Relaxed surfaces of Sr2Ir3O8 (C2/m)

Miller indices refer to the conventional cell with roughly a = 11.4 Å, b = 6.5 Å, c = 5.5 Å, beta = 111.0°. A slab's termination, or an adsorbate's site, needn't be the most stable one. Unless it was free, the lattice is the bulk crystal's, which may come from another functional.

A (111) slab (12 Ir, 32 O and 8 Sr atoms), relaxed in r2SCAN:
52
Lattice="6.5446 0 0 1.522 8.2252 0 0 0 28.9594" pbc="T T F"
O 2.236 6.219 8.238
O 2.224 0.566 8.71
O 1.989 3.236 8.726
O 6.18 4.744 8.924
Sr 4.467 3.034 9.001
Ir 2.055 7.949 9.054
O 6.257 1.469 9.399
Ir 1.419 4.948 9.47
Sr 4.922 6.742 9.709
Ir 1.549 1.869 10.126
O 7.348 6.823 10.084
O 3.257 5.043 10.323
O 3.374 2.158 11.061
O 1.204 3.61 11.12
O 1.256 0.893 11.914
Ir 3.058 4.001 12.011
O 5.052 7.355 12.083
Sr 7.678 7.349 12.42
O 4.835 4.452 12.648
Ir 3.069 0.967 12.75
O 2.778 5.678 13.08
Sr 6.552 2.797 13.167
O 2.588 2.755 13.479
O 4.889 1.069 13.553
Ir 4.591 6.183 13.613
O 6.452 6.522 14.477
O 4.348 8.055 14.471
Ir 4.687 0.169 15.334
O 4.389 5.283 15.395
O 6.69 3.597 15.469
Sr 2.726 3.555 15.781
O 6.501 0.674 15.867
Ir 6.209 5.385 16.198
O 4.443 1.901 16.299
Sr 3.122 7.229 16.528
Ir 6.22 2.351 16.937
O 5.748 7.222 16.864
O 1.477 5.46 17.034
O 1.53 2.741 17.828
O 5.904 4.193 17.887
O 6.021 1.308 18.624
Ir 1.184 4.482 18.822
O 3.452 7.752 18.865
Sr 5.879 7.833 19.239
Ir 1.314 1.403 19.477
O 3.021 4.881 19.551
Sr 4.812 3.316 19.946
Ir 2.201 6.626 19.896
O 3.099 1.606 20.022
O 0.745 3.114 20.222
O 7.054 5.784 20.239
O 0.498 0.132 20.709

A (31-1) slab (12 Ir, 32 O and 8 Sr atoms), relaxed in r2SCAN:
52
Lattice="7.0031 0 0 -0.2063 8.3623 0 0 0 27.1058" pbc="T T F"
O 5.995 5.756 7.804
O 1.835 4.928 7.874
Ir 0.69 6.454 8.183
O 2.164 7.727 8.426
O -0.164 8.288 8.457
Sr 5.429 3.692 8.941
Sr 4.495 7.35 8.929
Ir 1.542 1.04 9.018
O 3.241 2.401 9.307
O 0.655 2.793 9.473
Ir 2.134 4.129 9.62
O 0.876 5.657 9.945
O 3.786 5.252 10.057
O 2.012 0.785 10.901
O 4.881 0.228 10.979
Ir 3.689 1.816 11.238
O 5.131 3.175 11.388
O 2.587 3.533 11.566
Sr 1.035 7.067 11.949
Sr 0.361 2.441 12.034
Ir 4.17 4.825 11.983
O 5.812 6.025 12.411
O 3.288 6.517 12.615
Ir 4.808 7.802 12.768
O 3.893 1.058 13.039
O 6.724 0.401 13.196
O 4.492 4.393 13.91
O 0.32 3.736 14.068
Ir 6.202 5.355 14.338
O 0.718 6.639 14.49
O 5.198 7.132 14.694
Sr 3.851 2.354 15.071
Ir -0.164 8.332 15.123
Sr 2.972 6.089 15.157
O 1.625 1.261 15.539
O 6.084 1.62 15.717
Ir 0.524 2.978 15.868
O 6.334 4.567 16.127
O 2.2 4.011 16.206
O 0.221 7.904 17.048
O 3.132 7.5 17.161
Ir 2.078 0.665 17.485
O 3.557 1.999 17.632
O 0.972 2.392 17.798
Ir 2.671 3.753 18.089
Sr 5.786 1.101 18.164
Sr 6.515 5.807 18.178
O 4.171 4.868 18.648
O 1.842 5.429 18.682
Ir 3.316 6.7 18.921
O 2.169 8.227 19.231
O 5.014 7.401 19.3

A (100) slab (12 Ir, 32 O and 8 Sr atoms), relaxed in r2SCAN:
52
Lattice="8.3649 0 0 1.3635 8.1993 0 0 0 25.3795" pbc="T T F"
Sr 7.221 1.59 8.166
Sr 3.721 5.69 8.166
O 5.097 3.987 8.862
O 1.597 8.087 8.862
O 7.961 3.579 8.968
O 4.46 7.679 8.968
O 5.203 1.187 9.093
O 2.423 2.266 9.064
O 1.702 5.286 9.093
O 7.287 6.366 9.064
Ir 1.806 0.531 9.983
Ir 4.224 2.635 10.016
Ir 1.25 3.635 10.05
Ir 6.67 4.631 9.983
Ir 9.088 6.735 10.016
Ir 6.114 7.735 10.05
O 3.547 0.968 11.011
O 0.74 1.937 10.987
O 5.9 3.16 11.029
O 8.411 5.068 11.011
O 5.604 6.037 10.987
O 2.399 7.26 11.029
O 2.974 3.747 11.076
O 7.838 7.847 11.076
Sr 7.121 1.594 12.413
Sr 3.62 5.693 12.413
Sr 2.435 2.042 12.967
Sr 7.299 6.142 12.967
O 3.081 3.989 14.303
O 7.945 8.089 14.303
O 3.656 0.476 14.351
O 0.451 1.699 14.392
O 6.009 2.668 14.368
O 8.52 4.576 14.351
O 5.315 5.798 14.392
O 2.508 6.767 14.368
Ir 8.306 0.001 15.33
Ir 4.805 4.101 15.33
Ir 5.332 1.001 15.364
Ir 7.75 3.105 15.397
Ir 1.831 5.101 15.364
Ir 4.249 7.205 15.397
O 7.133 1.37 16.315
O 4.353 2.45 16.287
O 3.632 5.47 16.315
O 9.217 6.549 16.287
O 1.595 0.057 16.411
O 6.459 4.156 16.411
O 0.957 3.749 16.517
O 5.822 7.848 16.517
Sr 2.334 2.046 17.214
Sr 7.198 6.146 17.214

A (51-1) slab (18 Ir, 48 O and 12 Sr atoms), relaxed in r2SCAN:
78
Lattice="8.3119 0 0 3.1574 10.3032 0 0 0 28.3303" pbc="T T F"
O 3.449 6.808 7.762
O 6.372 6.993 7.935
Sr 5.498 9.103 8.367
O 4.279 4.012 8.49
Ir 4.869 5.731 8.454
O 9.094 8.294 8.796
Ir 7.881 6.586 9.048
O 6.754 4.984 9.096
O 3.403 9.475 9.219
Ir 2.616 7.649 9.353
O 9.714 6.011 9.669
O 3.734 0.086 9.778
Sr 2.191 3.746 9.824
O 4.573 7.134 9.808
Sr 5.942 2.917 10.068
O 6.526 0.628 10.295
Ir 8.476 9.398 10.43
O 7.59 7.652 10.635
O 1.143 1.715 10.806
Ir 11.415 10.298 10.966
O 10.247 8.597 11.085
O 3.857 2.653 11.305
Ir 2.954 0.874 11.462
O 4.854 9.63 11.715
O 7.243 3.671 11.947
Sr 5.574 7.311 12
O 7.656 10.187 12.104
Sr 9.373 6.51 12.201
O 1.769 4.192 12.273
Ir 8.797 2.652 12.559
O 7.93 0.889 12.748
O 4.658 5.233 12.98
Ir 3.478 3.524 13.079
O 2.287 1.828 13.18
O 7.335 6.197 13.5
Ir 6.455 4.417 13.629
O 5.198 2.854 13.838
Sr 5.885 0.511 14.019
O 2.388 7.188 14.096
O 8.02 3.411 14.238
Sr 4.523 10.088 14.314
O 5.209 7.745 14.495
Ir 3.953 6.182 14.705
O 3.073 4.402 14.834
O 8.121 8.771 15.153
Ir 6.929 7.075 15.254
O 5.75 5.366 15.354
O 10.79 9.71 15.585
Ir 9.923 7.947 15.775
Sr 9.346 4.089 16.132
O 8.639 6.406 16.061
O 2.752 0.412 16.229
Sr 4.833 3.288 16.333
O 3.165 6.927 16.386
O 5.554 0.969 16.618
Ir 7.454 9.725 16.872
O 6.55 7.947 17.028
O 8.473 2.002 17.249
Ir 7.305 0.301 17.367
O 9.265 8.884 17.527
O 2.818 2.947 17.699
Ir 1.932 1.201 17.904
O 3.882 9.971 18.039
Sr 4.466 7.681 18.265
O 5.835 3.466 18.526
Sr 8.216 6.853 18.51
O 3.517 0.21 18.556
O 9.006 4.589 18.665
Ir 7.791 2.951 18.981
O 7.005 1.124 19.115
O 3.653 5.616 19.239
Ir 2.526 4.014 19.285
O 1.314 2.305 19.537
O 6.129 6.587 19.843
Ir 5.539 4.868 19.88
Sr 4.91 1.496 19.966
O 4.035 3.606 20.398
O 6.959 3.791 20.572

A (31-3) slab (18 Ir, 48 O and 12 Sr atoms), relaxed in r2SCAN:
78
Lattice="10.7081 0 0 -4.8488 9.9193 0 0 0 25.4231" pbc="T T F"
O 2.056 7.592 7.271
O -2.767 8.809 7.944
Sr 4.182 2.5 8.217
O 5.269 4.544 8.316
O 5.405 8.692 8.49
Ir 1.543 8.781 8.456
O 7.629 5.809 8.578
Ir 0.963 0.224 8.725
Sr 3.643 6.243 8.9
O 5.508 0.633 9.029
O 2.267 4.015 8.977
Ir 6.861 7.58 8.985
O 0.051 1.865 9.105
O 7.489 2.806 9.242
O 2.446 1.373 9.393
Ir 6.614 4.479 9.641
Sr -0.924 5.927 9.608
O 0.514 7.956 9.894
O 2.625 9.503 10.04
Ir 1.369 2.882 10.174
O 5.824 6.321 10.319
Ir 6.658 1.448 10.432
O -2.591 7.542 10.521
O 5.57 3.075 10.652
Sr -1.22 9.627 10.744
O 0.346 4.452 10.952
O 2.589 6.453 11.085
Sr 4.872 9.819 11.095
O 7.831 4.887 11.197
Ir 1.766 8.242 11.463
O 0.554 1.782 11.653
O 2.567 3.425 11.762
O 5.825 0.198 11.893
O 7.939 1.62 11.938
Ir 7.089 6.638 11.941
Ir 1.665 5.213 12.248
Sr -1.378 3.497 12.569
O 0.719 6.964 12.553
O 6.281 8.349 12.566
O 2.716 0.355 12.869
Sr 4.813 3.822 12.855
O 3.013 8.889 12.857
Ir 1.771 2.105 13.173
Ir 7.054 0.682 13.483
O 6.205 5.7 13.486
O -2.39 7.122 13.532
O 0.868 3.894 13.66
O 2.882 5.536 13.768
Ir -3.18 8.997 13.962
O 6.313 2.433 14.229
O 0.845 0.866 14.338
Sr 4.423 7.419 14.328
O 3.09 2.866 14.47
Sr -0.195 7.614 14.679
O 8.575 4.245 14.773
O 1.176 9.697 14.903
Ir 7.486 5.872 14.992
O 8.319 0.998 15.106
Ir 2.067 4.437 15.248
O 6.668 7.736 15.385
O -1.929 9.285 15.531
Sr 4.359 1.394 15.817
Ir 7.53 2.84 15.784
O 0.989 5.946 16.025
O 6.655 4.514 16.183
O 3.385 5.455 16.315
O 1.17 3.304 16.445
O -2.071 6.687 16.394
Ir 2.431 9.658 16.44
Sr -0.209 1.075 16.523
Ir 2.471 7.095 16.697
O 6.515 1.512 16.847
O 3.887 8.546 16.936
Ir -2.956 8.458 16.969
O 8.875 2.774 17.108
Sr -0.746 4.819 17.203
O 1.352 8.429 17.48
O -3.47 9.647 18.153

A (31-2) slab (30 Ir, 80 O and 20 Sr atoms), relaxed in r2SCAN:
130
Lattice="11.041 0 0 -1.7656 14.0908 0 0 0 28.551" pbc="T T F"
O 4.056 6.973 7.289
O -0.07 5.505 7.777
Sr 9.561 7.35 8.326
Ir 5.302 6.799 8.512
O 8.445 4.17 8.665
Sr 2.089 6.151 8.786
O 7.306 10.766 8.931
Ir 10.366 4.197 8.988
O 7.305 6.846 9.11
O 0.735 8.159 9.306
O 1.27 3.819 9.445
O 5.592 5.193 9.801
Ir 9.007 11.003 9.765
O 4.755 12.175 9.925
O 9.376 9.064 9.984
O 8.31 12.908 9.995
O 10.346 2.62 10.116
Ir 7.614 5.172 10.123
O -0.158 10.997 10.137
O 9.614 5.458 10.28
O 5.07 7.764 10.254
Ir 6.68 11.986 10.303
O 6.352 0.758 10.391
Sr 3.937 9.972 10.419
Sr 5.201 2.807 10.563
Ir 1.137 2.389 10.777
Ir 0.173 9.159 10.8
O 2.112 13.381 10.956
Sr 8.648 1.225 11.074
O 2.841 6.227 11.095
Sr 7.353 8.415 11.202
Ir 3.998 13.35 11.349
O 3.033 2.107 11.403
O 7.489 3.585 11.41
Ir 4.814 6.18 11.454
O 6.118 10.541 11.54
O 2.049 9.149 11.576
O 6.849 6.053 11.867
O 1.019 0.593 11.954
O 0.118 7.516 12.037
O 5.999 13.09 11.977
Ir 3.051 0.364 12.354
O 4.94 4.457 12.451
Ir 2.113 7.367 12.525
O -0.417 10.016 12.524
O 3.883 11.694 12.513
Sr -1.411 12.317 12.505
O 0.637 3.03 12.553
Sr -0.531 5.175 12.597
O 4.997 0.411 12.769
O 4.073 7.314 12.872
Ir 6.822 4.4 13.113
Ir 5.763 11.467 13.238
O 9.376 1.512 13.374
O 8.375 8.497 13.399
Sr 2.91 3.661 13.513
Sr 1.941 10.687 13.623
O 0.9 12.879 13.55
Ir 0.3 1.426 13.696
O 1.755 5.802 13.72
Ir -0.695 8.461 13.718
O 7.673 11.326 13.83
O 8.667 4.336 13.886
O 2.323 1.256 14.085
O 1.308 8.306 14.192
O 6.694 2.749 14.362
O 5.678 9.799 14.469
O -0.665 6.719 14.668
O -1.437 13.82 14.724
Ir 8.697 2.594 14.836
O 6.247 5.253 14.834
Sr 6.061 0.368 14.931
Ir 7.701 9.628 14.857
Sr 5.092 7.393 15.041
O 5.336 12.266 15.004
O 10.667 2.558 15.154
O 9.667 9.542 15.18
Ir 0.473 13.679 15.316
Ir 1.18 6.654 15.441
O 3.929 3.74 15.682
O 3.004 10.644 15.785
O 8.418 1.039 16.029
Ir 5.889 3.687 16.028
Sr 8.533 5.88 15.957
O 7.365 8.025 16
O 2.353 13.451 16.041
O 3.062 6.598 16.103
Sr 7.647 12.828 16.05
Ir 4.95 10.69 16.2
O 7.883 3.538 16.517
O 6.982 10.462 16.6
O 0.236 12.056 16.577
O 1.153 5.001 16.687
O 1.884 0.514 17.014
O 5.953 1.906 16.978
Ir 3.188 4.874 17.1
O 0.513 7.469 17.145
O 4.968 8.948 17.151
Ir 2.238 11.795 17.205
Sr 0.647 2.639 17.352
O 5.161 4.827 17.459
Sr -0.647 9.83 17.479
O 4.124 11.764 17.598
Ir 7.829 1.896 17.753
Ir 6.865 8.665 17.777
Sr 2.8 8.247 17.991
Sr 4.065 1.082 18.135
O 1.65 10.296 18.163
O 2.931 3.29 18.298
O 9.43 5.596 18.274
Ir -0.444 13.159 18.251
O 8.159 0.057 18.417
Ir 0.388 5.882 18.431
O 8.697 8.433 18.436
O 9.667 1.989 18.57
O 8.967 12.237 18.561
O 1.481 12.97 18.629
Ir 10.035 0.05 18.791
O 2.411 5.861 18.753
O 6.732 7.235 19.108
O 7.268 2.896 19.248
O 0.697 4.208 19.443
O 0.695 0.287 19.624
Ir 8.676 6.857 19.565
Sr 5.913 4.902 19.768
O -0.444 6.884 19.889
Ir 2.701 4.255 20.041
Sr 9.482 3.704 20.228
O 8.073 5.549 20.777
O 3.946 4.083 21.266

A (42-1) slab (30 Ir, 80 O and 20 Sr atoms), relaxed in r2SCAN:
130
Lattice="7.0031 0 0 -2.2459 24.6529 0 0 0 27.1909" pbc="T T F"
Sr 6.318 7.162 8.071
O 0.154 0.366 8.174
O 0.944 2.958 8.284
O 1.433 8.656 8.253
Ir 1.838 1.141 8.424
O 3.281 2.486 8.428
O 0.77 24.261 8.432
Ir 2.371 4.227 8.601
O 3.966 5.709 8.585
O 1.356 5.96 8.602
Ir 2.761 7.437 8.65
O 4.399 8.535 8.707
Sr 5.623 2.175 8.943
Sr 4.378 23.254 9.764
Sr 1.721 10.741 9.923
O 4.355 12.942 10.056
O -0.969 19.411 10.209
O 2.035 0.703 10.309
O 5.249 16.769 10.271
O 1.38 18.87 10.301
Ir 1.075 23.819 10.301
O 5.95 6.868 10.432
Ir 0.518 20.656 10.441
O 2.2 22.076 10.379
O -0.394 22.468 10.45
O 4.968 0.365 10.472
O 2.866 4.419 10.486
O 3.409 7.158 10.549
Ir -0.094 17.592 10.456
O 5.763 3.915 10.619
Ir 4.531 5.447 10.562
Ir 4.91 8.574 10.633
O 1.032 16.016 10.606
O -0.497 9.851 10.698
Ir 5.454 11.699 10.704
O 0.194 12.597 10.74
O 3.951 10.311 10.805
Sr 3.702 18.575 10.935
Sr 1.133 6.206 11.211
Sr 4.577 14.874 11.749
Sr 2.198 2.549 11.941
O 0.107 17.339 12.349
O 0.997 20.9 12.317
O 4.084 23.343 12.281
O 1.547 23.691 12.329
Ir 5.346 0.422 12.437
Ir 2.65 21.944 12.407
O 4.862 5.126 12.52
O 1.529 10.888 12.484
Ir 1.296 15.741 12.494
O 3.845 20.379 12.525
O -0.042 1.71 12.59
Ir 5.966 3.522 12.579
O 5.306 8.612 12.593
O -0.938 11.369 12.63
O 2.986 16.849 12.567
O 4.444 2.202 12.664
Ir 0.032 9.57 12.707
Ir 0.668 12.688 12.667
O 2.317 13.955 12.657
O 0.701 4.468 12.766
O 1.183 7.991 12.827
O -0.197 14.488 12.83
Sr -0.681 22.761 12.997
Sr 3.739 10.483 13.296
Sr 0.356 19.145 13.895
Sr 4.776 6.868 14.197
O 5.641 0.507 14.428
O 4.295 15.139 14.36
O 2.912 21.636 14.366
O 1.897 2.772 14.532
O 1.781 15.671 14.534
Ir 3.429 16.939 14.526
Ir 4.063 20.057 14.486
Ir 0.375 1.453 14.616
O 6.384 3.266 14.606
O 1.111 12.778 14.625
O 5.034 18.259 14.563
O -1.212 21.015 14.6
O 0.249 9.248 14.669
Ir 2.802 13.885 14.697
O 2.566 18.739 14.708
O -0.767 24.502 14.674
Ir 0.996 4.553 14.757
Ir 1.446 7.683 14.787
O 3.99 12.286 14.845
O 2.55 5.937 14.865
O 0.012 6.285 14.911
O 3.098 8.73 14.878
Sr 4.144 2.426 15.254
Sr -0.479 14.754 15.442
Sr 2.963 23.421 15.982
Sr 0.393 11.052 16.258
O 0.145 19.316 16.388
O 3.902 17.031 16.453
Ir -1.358 17.928 16.489
O 4.592 19.776 16.496
O 0.579 1.059 16.576
O 3.065 13.613 16.585
Ir -0.814 21.053 16.56
O 0.687 22.469 16.644
Ir -0.435 24.18 16.632
O 3.477 0.554 16.707
O 1.374 4.611 16.723
O 4.491 7.16 16.742
Ir 4.19 12.036 16.738
O 1.895 7.551 16.815
Ir 3.578 8.972 16.754
O -1.854 22.759 16.763
O 4.308 4.272 16.884
Ir 3.021 5.809 16.893
O 2.715 10.758 16.899
O -1.153 12.86 16.918
O 5.064 10.217 16.988
O -0.259 16.685 17.136
Sr 2.376 18.887 17.269
Sr -0.282 6.374 17.43
Sr 0.719 2.8 18.25
O -0.301 21.091 18.486
Ir 1.336 22.19 18.543
Ir 3.971 0.747 18.592
O 2.74 23.667 18.594
O 0.131 23.918 18.609
O 3.061 2.489 18.764
Ir 4.503 3.834 18.769
O 3.327 5.367 18.762
O 5.398 2.017 18.909
O 2.664 20.971 18.942
O 6.187 4.609 19.019
Sr 4.782 22.463 19.124

A (42-1) slab (30 Ir, 80 O and 20 Sr atoms), relaxed in r2SCAN:
130
Lattice="7.0031 0 0 -2.2459 24.6529 0 0 0 25.0816" pbc="T T F"
Sr 3.805 2.781 7.926
Sr -0.821 15.109 7.928
O 5.938 4.234 7.995
O 1.313 16.561 7.996
O -0.039 8.378 8.11
O 2.339 20.704 8.11
O 3.093 10.492 8.245
O -1.531 22.818 8.244
O 0.762 10.951 8.27
O 3.142 23.277 8.268
Ir 1.629 9.084 8.391
Ir 4.008 21.41 8.39
O 1.452 1.337 8.528
Ir 0.256 3.058 8.503
O 1.886 4.165 8.506
O 2.859 7.664 8.47
O 3.83 13.664 8.53
Ir 2.633 15.385 8.504
O 4.263 16.492 8.507
O -1.765 19.989 8.47
O 5.842 1.583 8.55
Ir 2.21 12.171 8.572
O 1.216 13.91 8.551
Ir 4.59 24.497 8.571
Sr 5.414 10.174 8.945
Sr 0.79 22.5 8.944
Sr 6.31 6.38 9.525
Sr 1.685 18.707 9.526
O 3.436 2.555 10.301
O 2.137 9.052 10.271
O -1.19 14.882 10.302
O 4.515 21.378 10.27
O 0.339 0.073 10.437
O 0.904 2.892 10.415
Ir 2.432 4.296 10.425
Ir 3.159 7.356 10.387
O 2.716 12.4 10.438
O 3.281 15.219 10.417
Ir 4.809 16.623 10.426
Ir -1.466 19.683 10.388
Ir 2.001 1.154 10.507
O 4.105 5.534 10.475
O 1.555 6.109 10.512
Ir 4.378 13.481 10.509
O -0.521 17.86 10.476
O 3.933 18.436 10.513
O 4.875 8.411 10.557
O 5.581 11.881 10.634
O 0.25 20.737 10.557
O 0.958 24.207 10.633
Sr 5.633 1.914 11.096
Sr 1.007 14.241 11.097
Sr 2.052 10.644 12.047
Sr 4.431 22.97 12.046
O 6.026 6.679 12.327
O 1.401 19.005 12.327
O 2.848 4.395 12.372
O 3.547 7.179 12.423
O 5.225 16.721 12.373
O -1.078 19.506 12.424
O 2.293 0.848 12.458
Ir 4.559 5.378 12.507
Ir 5.17 8.469 12.541
O 4.67 13.174 12.46
Ir -0.067 17.705 12.508
Ir 0.545 20.795 12.541
O 5.67 3.764 12.622
Ir 5.781 11.56 12.575
O 1.044 16.09 12.623
Ir 1.157 23.886 12.574
O 5.114 0.217 12.708
O -0.21 9.759 12.658
O 0.489 12.543 12.709
O 2.169 22.084 12.658
O 4.314 10.259 12.755
O -0.31 22.586 12.755
Sr 1.285 6.294 13.034
Sr 3.662 18.621 13.035
Sr 2.329 2.697 13.985
Sr 4.707 15.024 13.986
O 4.759 5.057 14.447
O 0.133 17.384 14.449
O 5.465 8.527 14.525
O 0.841 20.853 14.525
Ir 5.961 3.457 14.573
O 0.621 4.538 14.643
O 1.782 10.829 14.57
O -0.768 11.404 14.607
Ir 1.335 15.784 14.574
O 2.998 16.865 14.645
O 4.161 23.155 14.569
O 1.611 23.731 14.606
Ir 5.53 0.315 14.656
O 0.056 1.719 14.665
Ir 0.178 9.582 14.694
Ir 0.905 12.642 14.657
O 2.433 14.046 14.666
Ir 2.557 21.908 14.694
O 4.526 2.056 14.779
O 1.199 7.886 14.81
O -0.099 14.383 14.78
O 3.578 20.213 14.811
Sr 4.029 10.558 15.556
Sr -0.595 22.884 15.556
Sr 4.926 6.764 16.137
Sr 0.3 19.091 16.138
O 2.121 3.028 16.53
Ir 1.127 4.767 16.509
O 4.498 15.355 16.531
Ir 3.504 17.094 16.511
O 6.076 0.446 16.575
Ir 0.703 1.553 16.577
O 6.51 3.274 16.552
O 0.477 9.274 16.611
O 1.45 12.773 16.576
Ir 3.081 13.88 16.579
O 1.884 15.601 16.553
O 2.855 21.602 16.611
Ir 1.708 7.854 16.691
Ir 4.086 20.181 16.692
O 2.574 5.987 16.811
O 0.243 6.446 16.837
O 4.952 18.314 16.814
O 2.621 18.773 16.838
O 3.376 8.56 16.971
O -1.249 20.887 16.971
O 2.024 0.377 17.086
O 4.401 12.704 17.087
Sr 4.158 1.829 17.154
Sr -0.468 14.157 17.155

A (53-1) slab (24 Ir, 64 O and 16 Sr atoms), relaxed in r2SCAN:
104
Lattice="7.0031 0 0 -2.0396 16.6947 0 0 0 28.1039" pbc="T T F"
Sr -0.631 7.276 7.923
O 1.489 8.758 7.89
O 4.448 8.713 8.374
Ir 2.815 7.612 8.476
O 1.415 6.138 8.646
O 0.968 3.153 8.721
O 4.017 5.893 8.659
O 0.177 0.582 8.85
O 3.296 2.712 8.809
Ir 2.4 4.418 8.884
Ir 1.846 1.313 9.062
O 4.386 13.279 9.121
Sr 1.796 11.044 9.266
O 1.012 16.579 9.284
Sr 5.63 2.455 9.457
O 0.251 12.996 9.772
Ir 5.506 12.121 9.893
O -0.427 10.295 10.168
O 4.021 10.755 10.218
O 6.019 7.28 10.287
Ir 4.984 9.01 10.283
O 3.467 7.616 10.393
Sr 4.539 15.454 10.497
Ir 4.581 5.926 10.645
O 2.896 4.886 10.709
O 5.797 4.374 10.932
O 2.31 1.403 10.958
O 5.077 0.859 11.216
Sr 1.193 6.788 11.197
Ir 1.349 16.454 11.218
O -0.205 15.191 11.522
O 2.35 14.673 11.553
Ir 0.7 13.397 11.66
O 1.602 11.596 11.757
O -0.89 12.082 11.837
O 5.414 9.279 12.214
Ir 0.114 10.325 12.192
Sr 2.21 3.304 12.434
O 4.868 5.863 12.613
O 1.293 8.755 12.566
Sr 3.808 11.23 12.664
Ir 5.976 4.266 12.893
O 0.668 5.308 12.98
Ir 5.391 1.169 13.163
O -0.002 2.486 13.172
O 4.481 2.977 13.158
O 4.25 16.084 13.216
O 1.752 16.543 13.251
O 1.121 13.736 13.591
Ir 2.802 14.795 13.589
O 3.969 13.242 13.96
Sr -0.499 15.699 14.012
Sr 4.798 7.809 14.095
O 0.327 10.263 14.148
Ir 1.494 8.711 14.519
O 3.175 9.771 14.515
O 6.341 4.323 14.936
Ir 0.948 5.641 14.947
O 2.546 6.963 14.857
O 0.048 7.421 14.894
O 1.858 3.835 14.954
O 5.668 1.505 15.131
Ir 0.362 2.543 15.215
Sr 0.488 12.276 15.443
O 1.47 0.949 15.495
O 3.003 14.751 15.542
Sr 4.127 3.509 15.679
Ir 4.184 13.182 15.916
O -1.116 14.228 15.894
O 5.187 11.426 16.27
Ir 3.597 10.111 16.446
O 2.694 11.912 16.35
O 4.503 8.318 16.583
O 1.948 8.833 16.555
Sr 5.145 0.021 16.912
O 1.264 5.95 16.893
Ir 2.952 7.054 16.89
O 4.041 5.415 17.148
O 0.544 2.436 17.179
O 3.443 1.922 17.402
Ir 1.758 0.888 17.465
Sr -0.241 8.05 17.609
O 0.831 15.892 17.717
Ir -0.686 14.496 17.825
O -1.72 16.227 17.82
O 0.277 12.752 17.888
O 4.725 13.212 17.94
Ir -1.208 11.385 18.214
O 4.046 10.511 18.334
Sr 0.706 4.358 18.652
O 3.289 6.928 18.822
Sr 2.501 12.462 18.841
Ir 4.49 5.496 19.047
O -0.089 10.227 18.985
Ir 3.938 2.392 19.227
O 3.042 4.099 19.294
O 6.16 6.23 19.255
O 5.37 3.659 19.391
O 4.923 0.672 19.466
O 2.321 0.918 19.453
Ir 1.483 15.893 19.633
O -0.15 14.792 19.733
O 2.81 14.747 20.218
Sr 4.931 16.23 20.186

A (71-1) slab (24 Ir, 64 O and 16 Sr atoms), relaxed in r2SCAN with the first 44 atoms held:
104
Lattice="8.3649 0 0 1.5362 13.8228 0 0 0 29.1576" pbc="T T F"
Sr 3.772 10.363 12.009
O 0.446 1.151 12.221
Ir 4.864 3.785 12.217
O 0.917 6.42 12.212
Sr 7.492 11.03 12.424
O 3.763 0.017 12.65
Ir 7.839 2.872 12.6
O 3.679 5.452 12.579
O 8.199 13.32 12.86
O 6.566 4.288 13.148
Ir 5.39 0.913 13.408
O 1.102 3.769 13.358
O 2.721 12.156 13.429
Sr 7.273 6.578 13.584
Ir 0 0 13.791
O 4.418 2.635 13.787
O 5.483 11.188 13.796
Sr 2.628 7.245 13.999
O 7.18 1.667 14.154
O 8.799 10.054 14.225
Ir 4.511 12.91 14.175
O 3.335 9.535 14.435
O 1.702 0.503 14.723
O 6.139 13.806 14.933
O 6.222 8.371 15.004
Ir 2.062 10.95 14.982
Sr 2.409 2.793 15.159
O 8.984 7.403 15.371
Ir 5.037 10.038 15.366
O 9.455 12.672 15.362
Sr 6.129 3.46 15.574
Ir 8.012 9.125 15.75
O 3.852 11.705 15.729
O 3.935 6.269 15.799
O 6.836 5.75 16.01
O 6.739 10.54 16.298
O 1.274 10.021 16.508
O 1.358 4.586 16.578
Ir 5.563 7.165 16.557
Sr 7.446 12.83 16.733
O 4.12 3.618 16.945
Ir 8.538 6.253 16.941
O 4.591 8.887 16.937
Sr 2.801 13.498 17.149
Sr 3.826 8.765 8.11
O 1.523 11.604 8.071
O 4.329 11.003 8.297
O 7.349 9.814 8.793
Ir 3.106 12.449 8.828
O 0.87 0.347 9.141
O 1.855 8.921 9.233
Ir 6.03 11.42 9.259
O 5.21 7.425 9.4
O 4.968 13.069 9.395
Ir 9.098 10.557 9.521
Sr 7.311 5.031 9.621
O 8.145 7.142 9.672
O 7.776 11.96 10.049
Ir 6.802 8.449 10.193
O 2.536 5.954 10.293
O 2.333 11.513 10.329
Sr 7.239 0.259 10.523
O 5.709 10.077 10.64
O 5.293 4.909 10.669
Ir 1.396 7.635 10.677
Sr 2.518 1.059 10.877
O 8.647 3.775 11.044
Ir 4.349 6.619 10.998
O 8.484 9.264 11.035
O 3.168 3.293 11.336
O 3.14 8.071 11.599
O 6.056 7.433 11.704
O 6.048 2.1 11.818
Ir 1.913 4.7 11.813
Ir 3.124 5.338 17.344
O 7.354 7.937 17.34
O 7.347 2.604 17.454
O 1.898 1.966 17.559
O 1.869 6.744 17.822
O 4.919 0.775 18.122
O 4.755 6.263 18.114
Ir 0.688 3.419 18.16
Sr 2.519 8.978 18.281
Ir 3.642 2.403 18.481
O 8.108 5.128 18.489
O 9.228 13.783 18.517
Sr 6.164 9.778 18.635
O 4.241 12.35 18.829
O 2.502 4.084 18.864
Ir 6.601 1.589 18.965
O 7.163 11.899 19.109
O 5.259 2.897 19.485
Sr 6.091 5.009 19.537
Ir 5.84 13.304 19.636
O 8.193 2.611 19.758
O 1.605 10.791 19.762
O 3.184 1.118 19.926
Ir 8.909 12.44 19.897
O 4.168 9.69 20.017
Ir 3.468 11.412 20.328
O 6.054 0.223 20.364
O 2.245 12.859 20.859
Sr 1.214 1.273 21.05
O 5.05 12.256 21.086
